Relaxed structures from a DFT study of these cases:
- a top Si atom (originally bonded to 4 O) carrying 4 hfac (the surface has 4 H on its O atoms) on amorphous SiO2 with 1.4 free OH per nm²
- a top Si atom (originally bonded to 4 O) carrying 3 hfac (the surface has 3 H on its O atoms) on amorphous SiO2 with 1.4 free OH per nm²
- a top Si atom (originally bonded to 4 O) on amorphous SiO2 with 1.4 free OH per nm²

They can include metastable forms and reference structures, such as a clean host or a free molecule. Learned potentials proposed many of the starting structures, and made any amorphous part.

A slab (C20F24H16O66Si29), relaxed in r2SCAN+rVV10 with the first 34 atoms held:
155
Lattice="12.0481 0 0 -0.1842 12.0409 0 0 0 30" pbc="T T F"
H 6.495 8.504 6
H 1.397 2.37 6.221
H 5.891 4.253 6.189
H 11.44 11.547 6.236
O 0.269 11.591 6.618
O 0.771 2.226 6.933
O 8.161 3.645 7.092
H 10.633 4.226 7.212
Si 6.606 3.958 7.436
Si 6.571 8.685 7.449
Si 0.771 0.764 7.654
O 7.192 10.182 7.744
H 2.94 4.14 7.884
Si 9.444 3.98 8.027
O 5.941 2.668 8.148
O 7.549 7.546 8.092
O 5.076 8.57 8.086
O 2.237 0.405 8.21
O 6.488 5.182 8.481
O 9.145 0.083 8.704
O 11.695 0.874 8.784
O 9.067 5.368 8.81
O 3.884 10.753 8.875
O 9.703 2.679 8.951
Si 7.654 6.183 8.968
Si 7.948 10.878 9.001
Si 3.326 0.06 9.346
Si 10.2 1.178 9.301
Si 4.285 9.267 9.312
O 8.806 9.659 9.647
O 2.968 8.441 9.835
O 6.863 11.426 10.101
O 5.329 9.28 10.562
O 2.308 11.819 10.685
Si 2.889 4.247 9.368
O 2.823 5.84 9.548
O 4.472 1.158 9.648
Si 5.321 2.531 9.653
O 4.295 3.726 9.98
O 1.698 3.513 10.233
O 7.347 6.446 10.527
Si 2.909 7.029 10.609
O 6.479 2.653 10.795
O 10.305 1.014 10.884
Si 9.207 9.518 11.233
O 1.595 6.996 11.517
O 4.292 6.966 11.468
O 9.016 3.148 11.689
O 9.056 7.991 11.721
O 10.65 10.062 11.692
Si 7.047 11.52 11.682
Si 1.251 3.222 11.788
O 11.687 3.026 11.899
Si 5.071 8.338 11.881
Si 10.311 2.187 12.006
Si 7.552 2.516 11.995
Si 7.747 7.068 11.954
O 8.121 10.39 12.044
O 7.855 0.911 12.125
Si 2.034 0.198 12.2
O 1.982 1.843 12.295
O 11.439 6.053 12.5
O 6.498 7.945 12.517
O 5.724 11.446 12.6
O 0.38 11.687 12.625
O 1.594 4.572 12.672
Si 0.989 6.112 12.723
H 10.982 5.26 12.829
O 4.087 9.136 12.858
O 8.097 5.933 13.036
Si 11.322 10.588 13.084
O 2.899 11.545 13.241
O 10.12 1.395 13.38
O 7.092 2.988 13.473
O -0.005 9.294 13.76
Si 3.552 10.214 13.926
H 10.354 7.521 13.956
O 1.347 6.99 14.058
O 10.178 11.148 14.136
Si 9.19 0.285 14.199
O 9.919 4.523 14.184
Si 6.016 11.626 14.221
O 7.63 11.334 14.346
Si 8.98 5.844 14.387
O 9.801 7.22 14.691
Si 1.092 8.495 14.67
O 5.978 1.068 14.826
O 2.43 9.412 14.779
O 4.846 10.671 14.841
Si 7.141 2.214 14.929
H 10.551 4.408 14.915
O 8.562 1.439 15.214
F 0.502 3.148 15.21
F 5.042 7.658 15.326
F 2.393 4.085 15.724
O 7.991 5.65 15.679
H 7.106 4.156 15.996
O 6.825 3.23 16.13
C 1.211 3.689 16.203
O 0.559 8.314 16.189
H 11.774 7.837 16.274
O 11.436 5.222 16.356
H 8.356 5.985 16.512
F 8.865 10.105 16.526
C 4.746 7.405 16.609
F 3.913 6.37 16.653
C 0.448 4.877 16.842
F 1.433 2.738 17.128
F 10.262 2.655 17.104
F 4.119 8.478 17.118
H 6.608 9.191 17.051
C 6.042 7.131 17.414
C 6.977 8.238 17.41
C 8.283 8.165 17.74
C 9.091 9.468 17.677
F 10.399 9.253 17.789
C 1.109 5.488 17.97
O 6.155 6.06 17.976
O 8.94 7.045 18.001
H 2.151 5.25 18.135
F 8.698 1.567 18.154
C 9.627 2.509 18.261
C 9.046 3.837 18.75
O 9.884 4.802 18.663
F 8.716 10.303 18.669
C 0.526 6.391 18.789
O 11.335 6.812 18.755
F 10.527 2.108 19.182
H 7.102 3.083 19.229
C 7.79 3.909 19.306
Si 9.796 6.421 19.357
F 2.673 7.094 19.548
C 1.378 7.072 19.859
C 7.437 5.079 19.967
F 0.965 8.326 20.068
F 5.189 4.355 20.193
O 8.193 6.084 20.154
O 9.679 8.016 20.189
C 6.105 5.163 20.717
F 5.634 6.404 20.745
O 10.519 5.637 20.85
F 10.458 10.567 20.93
F 1.268 6.42 21.047
C 9.958 8.319 21.389
F 8.425 10.093 21.527
C 9.712 9.796 21.717
F 6.326 4.775 21.992
C 10.694 6.141 21.999
C 10.443 7.456 22.357
F 0.032 4.303 22.537
C 11.176 5.131 23.044
F 10.021 10.065 22.992
H 10.645 7.805 23.355
F 10.119 4.409 23.452
F 11.698 5.743 24.111

A slab (C20F24H16O66Si29), relaxed in r2SCAN+rVV10 with the first 34 atoms held:
155
Lattice="12.0481 0 0 -0.1842 12.0409 0 0 0 30" pbc="T T F"
H 6.495 8.504 6
H 1.397 2.37 6.221
H 5.891 4.253 6.189
H 11.44 11.547 6.236
O 0.269 11.591 6.618
O 0.771 2.226 6.933
O 8.161 3.645 7.092
H 10.633 4.226 7.212
Si 6.606 3.958 7.436
Si 6.571 8.685 7.449
Si 0.771 0.764 7.654
O 7.192 10.182 7.744
H 2.94 4.14 7.884
Si 9.444 3.98 8.027
O 5.941 2.668 8.148
O 7.549 7.546 8.092
O 5.076 8.57 8.086
O 2.237 0.405 8.21
O 6.488 5.182 8.481
O 9.145 0.083 8.704
O 11.695 0.874 8.784
O 9.067 5.368 8.81
O 3.884 10.753 8.875
O 9.703 2.679 8.951
Si 7.654 6.183 8.968
Si 7.948 10.878 9.001
Si 3.326 0.06 9.346
Si 10.2 1.178 9.301
Si 4.285 9.267 9.312
O 8.806 9.659 9.647
O 2.968 8.441 9.835
O 6.863 11.426 10.101
O 5.329 9.28 10.562
O 2.308 11.819 10.685
Si 2.89 4.25 9.369
O 2.826 5.843 9.545
O 4.472 1.158 9.649
Si 5.323 2.531 9.653
O 4.297 3.727 9.981
O 1.7 3.519 10.237
O 7.346 6.448 10.525
Si 2.897 7.029 10.611
O 6.487 2.653 10.791
O 10.303 1.016 10.885
Si 9.216 9.52 11.232
O 1.573 6.983 11.508
O 4.279 6.967 11.473
O 9.022 3.154 11.706
O 9.054 7.996 11.722
O 10.662 10.054 11.695
Si 7.056 11.523 11.68
Si 1.253 3.23 11.793
O 11.691 3.024 11.903
Si 5.067 8.336 11.879
Si 10.316 2.186 12.009
Si 7.555 2.52 11.997
Si 7.746 7.07 11.952
O 8.138 10.4 12.043
O 7.857 0.914 12.13
Si 2.04 0.204 12.2
O 1.986 1.848 12.294
O 6.494 7.947 12.515
O 11.429 6.067 12.562
O 5.735 11.437 12.598
O 0.389 11.685 12.629
O 1.593 4.577 12.679
Si 0.983 6.118 12.74
O 4.087 9.133 12.859
H 10.948 5.334 12.982
O 8.092 5.939 13.039
Si 11.331 10.586 13.088
O 2.914 11.555 13.236
O 10.126 1.396 13.385
O 7.083 2.988 13.471
O -0.002 9.3 13.782
Si 3.56 10.222 13.921
O 1.381 7.007 14.057
H 10.106 7.73 14.051
O 10.179 11.148 14.13
Si 9.194 0.284 14.201
Si 6.028 11.615 14.218
O 9.888 4.686 14.383
O 7.639 11.32 14.356
Si 8.854 5.945 14.472
Si 1.11 8.503 14.68
O 5.979 1.056 14.819
O 9.553 7.384 14.763
O 2.444 9.43 14.783
O 4.861 10.658 14.833
Si 7.135 2.209 14.921
H 10.548 4.692 15.098
O 8.557 1.439 15.207
F 0.759 3.564 15.481
O 7.838 5.646 15.712
H 7.087 4.154 15.965
O 6.815 3.223 16.121
H 7.353 6.335 16.199
O 0.613 8.329 16.207
F 2.537 4.504 16.302
H 11.84 7.837 16.327
O 11.531 5.634 16.439
C 1.294 4.091 16.581
F 10.28 9.652 16.609
F 10.187 3.073 16.861
C 0.436 5.27 17.102
F 8.788 11.146 17.095
O 6.09 6.969 17.385
F 4.177 9.714 17.42
H 6.715 10.191 17.432
F 1.377 3.127 17.515
C 7.013 9.158 17.548
C 9.361 10.002 17.501
C 5.975 8.156 17.638
C 8.332 8.877 17.656
O 8.845 7.679 17.845
F 8.826 1.912 18.095
C 9.619 2.974 18.056
F 3.676 7.716 18.093
C 4.598 8.673 18.14
C 0.903 5.859 18.338
O 9.617 5.298 18.355
C 8.885 4.258 18.45
H 1.892 5.582 18.678
F 9.994 10.27 18.656
O 11.079 7.267 18.819
H 7.013 3.318 18.902
F 10.599 2.798 18.968
C 7.605 4.216 18.966
C 0.232 6.79 19.051
Si 9.469 6.848 19.186
F 4.72 9.085 19.42
F 4.878 4.589 19.521
C 7.116 5.362 19.567
O 7.754 6.449 19.728
F 1.223 8.773 19.817
C 5.731 5.333 20.22
C 0.941 7.521 20.186
O 9.24 8.293 20.236
F 5.231 6.554 20.365
F 2.074 6.926 20.565
O 10.006 5.876 20.664
F 0.142 7.602 21.279
F 7.64 10.197 21.292
F 5.858 4.786 21.448
C 9.09 8.361 21.49
F 9.718 10.606 21.754
C 9.79 6.136 21.887
C 8.705 9.764 21.967
C 9.286 7.324 22.388
F 9.414 3.913 22.523
F 11.448 4.655 22.648
C 10.167 4.98 22.816
F 8.414 9.772 23.273
H 9.136 7.466 23.445
F 9.971 5.294 24.1

A slab (C20F24H16O66Si29), relaxed in r2SCAN+rVV10 with the first 34 atoms held:
155
Lattice="12.0481 0 0 -0.1842 12.0409 0 0 0 30" pbc="T T F"
H 6.495 8.504 6
H 1.397 2.37 6.221
H 5.891 4.253 6.189
H 11.44 11.547 6.236
O 0.269 11.591 6.618
O 0.771 2.226 6.933
O 8.161 3.645 7.092
H 10.633 4.226 7.212
Si 6.606 3.958 7.436
Si 6.571 8.685 7.449
Si 0.771 0.764 7.654
O 7.192 10.182 7.744
H 2.94 4.14 7.884
Si 9.444 3.98 8.027
O 5.941 2.668 8.148
O 7.549 7.546 8.092
O 5.076 8.57 8.086
O 2.237 0.405 8.21
O 6.488 5.182 8.481
O 9.145 0.083 8.704
O 11.695 0.874 8.784
O 9.067 5.368 8.81
O 3.884 10.753 8.875
O 9.703 2.679 8.951
Si 7.654 6.183 8.968
Si 7.948 10.878 9.001
Si 3.326 0.06 9.346
Si 10.2 1.178 9.301
Si 4.285 9.267 9.312
O 8.806 9.659 9.647
O 2.968 8.441 9.835
O 6.863 11.426 10.101
O 5.329 9.28 10.562
O 2.308 11.819 10.685
Si 2.887 4.254 9.369
O 4.471 1.16 9.649
O 2.817 5.846 9.558
Si 5.32 2.534 9.653
O 4.294 3.73 9.977
O 1.696 3.518 10.23
O 7.338 6.46 10.519
Si 2.898 7.033 10.622
O 6.477 2.66 10.794
O 10.286 1.007 10.884
Si 9.223 9.518 11.233
O 1.585 6.992 11.538
O 4.287 6.97 11.476
O 9.013 3.151 11.701
O 9.075 7.984 11.705
O 10.669 10.051 11.706
Si 7.06 11.52 11.679
Si 1.242 3.232 11.784
O 11.691 2.994 11.88
Si 7.756 7.07 11.945
Si 5.078 8.337 11.879
Si 10.307 2.186 12.002
Si 7.548 2.52 11.997
O 8.144 10.398 12.042
O 7.845 0.915 12.126
Si 2.044 0.218 12.197
O 2 1.861 12.292
O 6.51 7.958 12.514
O 5.744 11.424 12.606
O 0.387 11.711 12.622
O 1.56 4.587 12.665
O 11.419 5.997 12.661
Si 0.974 6.126 12.767
H 10.876 6.763 12.882
O 4.096 9.135 12.863
O 8.091 5.925 13.007
Si 11.343 10.6 13.09
O 2.918 11.563 13.234
O 10.116 1.392 13.378
O 7.079 2.981 13.475
O 0.056 9.343 13.781
Si 3.578 10.235 13.914
O 1.39 7.017 14.082
Si 9.212 0.284 14.217
O 10.207 11.155 14.157
Si 6.05 11.616 14.221
O 7.66 11.316 14.356
Si 8.657 5.826 14.522
O 9.447 4.427 14.692
O 9.554 7.171 14.731
Si 1.138 8.517 14.671
O 6.009 1.051 14.834
O 2.472 9.449 14.8
O 4.876 10.66 14.842
Si 7.165 2.213 14.93
O 8.576 1.429 15.234
H 10.292 4.487 15.154
H 10.102 7.214 15.524
F 0.99 4.121 15.629
O 7.406 5.73 15.578
H 6.839 6.487 15.807
H 6.928 4.184 15.926
O 6.827 3.223 16.13
O 0.574 8.245 16.171
F 2.411 5.412 16.645
O 11.19 5.692 16.619
O 5.565 7.465 16.701
H 0.423 9.017 16.72
F 10.166 9.495 16.659
C 1.295 4.687 16.792
F 8.846 11.177 17.032
F 10.001 3.033 17.192
C 5.61 8.574 17.189
C 6.77 9.45 17.238
H 6.611 10.517 17.172
C 0.129 5.567 17.311
C 8.016 8.987 17.45
C 9.197 9.958 17.458
O 8.329 7.715 17.639
F 3.263 8.409 17.623
F 1.56 3.708 17.683
F 4.123 10.397 17.702
C 4.352 9.1 17.93
F 8.49 1.862 18.223
C 9.22 2.971 18.256
O 9.01 5.312 18.263
C 8.365 4.228 18.444
C 0.384 6.163 18.607
F 9.734 10.114 18.682
C 7.067 4.133 18.921
O 10.363 7.303 18.939
H 6.565 3.182 18.956
H 1.369 6.019 19.03
F 4.206 6.047 19.013
Si 8.724 6.869 19.055
C 6.43 5.299 19.287
O 6.96 6.461 19.308
C 11.572 6.949 19.289
F 4.578 8.957 19.26
F 10.015 2.91 19.352
F 4.48 4.05 19.802
C 4.982 5.285 19.78
O 8.331 8.324 20.06
F 0.155 8.996 20.245
C 0.01 7.692 20.527
O 9.046 5.917 20.607
F 6.777 10.355 20.812
F 4.945 5.775 21.033
F 1.173 7.236 20.995
C 8.006 8.399 21.279
F 11.155 7.609 21.531
C 7.595 9.811 21.709
C 8.65 6.179 21.784
F 8.69 10.573 21.809
C 8.068 7.363 22.2
F 8.222 3.949 22.362
F 10.199 4.729 22.796
C 8.901 5.032 22.764
F 6.981 9.796 22.897
H 7.76 7.506 23.222
F 8.503 5.341 24.002

A slab (C20F24H16O66Si29), relaxed in r2SCAN+rVV10 with the first 34 atoms held:
155
Lattice="12.0481 0 0 -0.1842 12.0409 0 0 0 30" pbc="T T F"
H 6.495 8.504 6
H 1.397 2.37 6.221
H 5.891 4.253 6.189
H 11.44 11.547 6.236
O 0.269 11.591 6.618
O 0.771 2.226 6.933
O 8.161 3.645 7.092
H 10.633 4.226 7.212
Si 6.606 3.958 7.436
Si 6.571 8.685 7.449
Si 0.771 0.764 7.654
O 7.192 10.182 7.744
H 2.94 4.14 7.884
Si 9.444 3.98 8.027
O 5.941 2.668 8.148
O 7.549 7.546 8.092
O 5.076 8.57 8.086
O 2.237 0.405 8.21
O 6.488 5.182 8.481
O 9.145 0.083 8.704
O 11.695 0.874 8.784
O 9.067 5.368 8.81
O 3.884 10.753 8.875
O 9.703 2.679 8.951
Si 7.654 6.183 8.968
Si 7.948 10.878 9.001
Si 3.326 0.06 9.346
Si 10.2 1.178 9.301
Si 4.285 9.267 9.312
O 8.806 9.659 9.647
O 2.968 8.441 9.835
O 6.863 11.426 10.101
O 5.329 9.28 10.562
O 2.308 11.819 10.685
Si 3.05 4.307 9.346
Si 5.358 2.492 9.626
O 3.042 5.889 9.585
O 4.462 1.157 9.656
O 4.415 3.736 10.004
O 1.838 3.593 10.139
O 6.671 2.535 10.541
O 7.318 6.42 10.532
Si 2.861 7.067 10.643
O 10.408 1.109 10.894
O 1.41 6.985 11.33
Si 9.096 9.437 11.262
O 11.685 3.356 11.375
Si 1.23 3.37 11.621
O 9.059 3.208 11.733
O 4.094 7.126 11.702
O 10.546 9.989 11.672
Si 7.091 11.545 11.715
Si 7.655 2.394 11.787
O 8.979 7.892 11.795
O 8.122 0.852 11.912
Si 10.482 2.415 11.857
Si 7.641 6.95 12.02
Si 5.025 8.445 11.956
Si 1.942 0.303 12.119
O 7.989 10.265 12.116
O 1.807 1.942 12.189
H 10.766 6.804 12.319
O 0.319 11.689 12.424
O 1.51 4.684 12.579
O 11.301 6.056 12.621
Si 0.878 6.203 12.646
O 6.423 7.891 12.554
O 5.892 11.692 12.799
O 4.228 9.432 12.931
Si 11.26 10.658 12.971
O 6.821 2.77 13.088
O 7.854 5.759 13.088
O 2.78 11.736 13.211
O 10.85 1.959 13.351
O -0.132 9.415 13.779
O 1.3 7.133 13.911
Si 3.441 10.438 13.929
O 10.175 11.482 13.882
H 10.343 5.254 13.99
Si 10.191 0.976 14.454
Si 5.911 11.756 14.467
O 8.666 1.492 14.611
Si 7.293 2.36 14.595
Si 8.203 5.205 14.61
Si 1.007 8.597 14.615
H 7.956 10.787 14.563
O 9.773 4.84 14.661
O 2.333 9.527 14.663
F 0.556 3.537 14.897
O 6.172 1.254 15.037
O 7.121 10.842 15.038
O 4.527 11.069 14.953
O 7.443 3.867 15.196
F 2.412 4.593 15.321
H 7.161 7.06 15.343
O 7.82 6.422 15.628
C 1.501 3.75 15.808
O 10.957 1 15.869
F 9.569 8.883 15.989
F 2.102 2.589 16.084
O 0.587 8.341 16.145
H 11.861 7.786 16.349
H 10.712 1.681 16.506
C 0.869 4.295 17.086
O 10.644 6.706 17.139
C 9.174 8.57 17.223
O 8.18 2.024 17.329
H 2.176 5.987 17.278
F 7.857 8.782 17.316
O 11.929 3.597 17.478
C 9.592 7.122 17.598
C 1.375 5.417 17.718
F 5.967 11.695 17.826
F 5.612 1.753 17.967
F 9.781 9.417 18.082
C 7.92 1.203 18.18
C 6.435 0.82 18.426
O 9.755 4.311 18.521
C 8.724 6.449 18.528
O 10.683 1.998 18.711
C 8.864 5.166 18.935
C 0.739 5.85 18.867
H 7.856 6.988 18.88
C 8.875 0.498 19.019
F 2.171 7.74 18.951
Si 11.182 3.582 19.078
C 10.135 0.925 19.232
F -0.03 11.858 19.393
F 6.57 4.964 19.529
O 11.854 5.236 19.477
C 1.131 7.167 19.542
F 0.099 8.012 19.532
H 8.366 11.635 19.514
F 6.196 0.664 19.746
O 0.772 2.945 19.655
C 7.81 4.637 19.92
F 7.861 3.308 20.048
C 11.09 0.093 20.075
F 3.455 3.548 20.115
F 2.944 1.457 20.382
F 10.369 10.99 20.497
C 1.275 3.058 20.811
O 10.584 3.572 20.771
F 1.455 6.918 20.824
C 2.76 2.682 20.864
F 7.996 5.171 21.143
F 11.47 0.788 21.183
C 11.27 3.636 21.844
C 0.588 3.46 21.949
F 3.232 2.731 22.113
H 1.083 3.525 22.903
F 9.309 3.219 23.079
C 10.427 3.938 23.085
F 10.106 5.237 23.093
F 11.103 3.669 24.208

A molecule (C20F24H4O8Si), relaxed in r2SCAN+rVV10:
57
C20F24H4O8Si
Si 0.164 0.02 0.517
O -0.008 -1.339 -0.642
C 0.932 -1.99 -1.186
C 0.463 -2.975 -2.26
F -0.522 -2.475 -2.988
F 1.464 -3.344 -3.058
F 0.007 -4.076 -1.629
C 2.267 -1.978 -0.783
C 2.618 -1.206 0.299
C 4.051 -1.181 0.825
F 4.551 0.055 0.71
F 4.84 -2.019 0.148
F 4.075 -1.525 2.116
O 1.832 -0.449 0.969
H 2.999 -2.572 -1.304
O -0.377 -1.178 1.766
C -0.967 -0.909 2.853
C -1.453 -2.136 3.631
F -2.457 -1.827 4.449
F -0.421 -2.571 4.385
F -1.821 -3.121 2.828
C -1.049 0.355 3.43
C -0.366 1.383 2.824
C -0.301 2.776 3.448
F -0.864 2.797 4.66
F -0.951 3.644 2.666
F 0.967 3.175 3.56
O 0.278 1.308 1.721
H -1.572 0.504 4.36
O 1.494 -0.401 -3.141
C 2.17 0.601 -3.274
C 2.978 0.765 -4.589
F 4.299 0.779 -4.314
F 2.74 -0.222 -5.44
F 2.68 1.93 -5.191
C 2.358 1.689 -2.346
C 1.707 1.806 -1.16
C 2.012 2.992 -0.245
F 2.641 2.569 0.863
F 0.883 3.606 0.124
F 2.8 3.896 -0.837
O 0.786 0.995 -0.743
H 3.049 2.471 -2.622
O -1.468 0.453 0.258
C -2.415 0.442 -0.637
C -2.102 1.16 -1.95
F -3.2 1.349 -2.691
F -1.562 2.364 -1.7
F -1.229 0.462 -2.687
C -3.648 -0.08 -0.436
C -4.047 -0.751 0.78
C -5.542 -1.172 0.792
F -5.864 -1.814 1.905
F -5.809 -1.974 -0.256
F -6.333 -0.087 0.681
O -3.374 -1.004 1.759
H -4.385 0.034 -1.216

A molecule (C20F24H4O8Si), relaxed in r2SCAN+rVV10:
57
C20F24H4O8Si
Si -0.058 0.036 0.092
O -1.755 0.414 0.507
C -2.784 0.04 -0.123
C -4.104 0.452 0.539
F -4.032 0.397 1.857
F -4.358 1.725 0.177
F -5.117 -0.305 0.116
C -2.797 -0.568 -1.379
C -1.599 -0.795 -2.011
C -1.537 -1.463 -3.383
F -2.758 -1.634 -3.899
F -0.815 -0.733 -4.23
F -0.96 -2.667 -3.262
O -0.439 -0.51 -1.548
H -3.73 -0.852 -1.837
O 0.297 0.496 1.783
C 1.426 0.811 2.255
C 1.388 1.248 3.723
F 1.402 0.131 4.478
F 0.293 1.93 4.008
F 2.461 1.972 4.043
C 2.653 0.664 1.606
C 2.666 0.13 0.341
C 3.972 -0.06 -0.428
F 4.081 -1.312 -0.869
F 5.033 0.219 0.335
F 3.987 0.763 -1.485
O 1.639 -0.24 -0.33
H 3.566 0.961 2.094
O -3.068 -2.237 1.06
C -2.628 -3.343 0.812
C -3.598 -4.552 0.887
F -3.705 -5.126 -0.329
F -4.808 -4.189 1.285
F -3.131 -5.487 1.734
C -1.286 -3.705 0.426
C -0.248 -2.833 0.362
C 1.134 -3.341 -0.051
F 1.208 -4.674 -0.058
F 2.068 -2.881 0.801
F 1.448 -2.907 -1.279
O -0.301 -1.576 0.682
H -1.087 -4.744 0.208
O 0.1 1.701 -0.367
C 0.747 2.521 -1.136
C 0.593 2.265 -2.636
F 1.002 3.299 -3.376
F 1.302 1.19 -3.007
F -0.698 2.031 -2.934
C 1.471 3.589 -0.715
C 1.674 3.936 0.671
C 2.457 5.26 0.87
F 2.59 5.567 2.152
F 1.837 6.279 0.248
F 3.688 5.147 0.33
O 1.325 3.32 1.66
H 1.892 4.242 -1.464
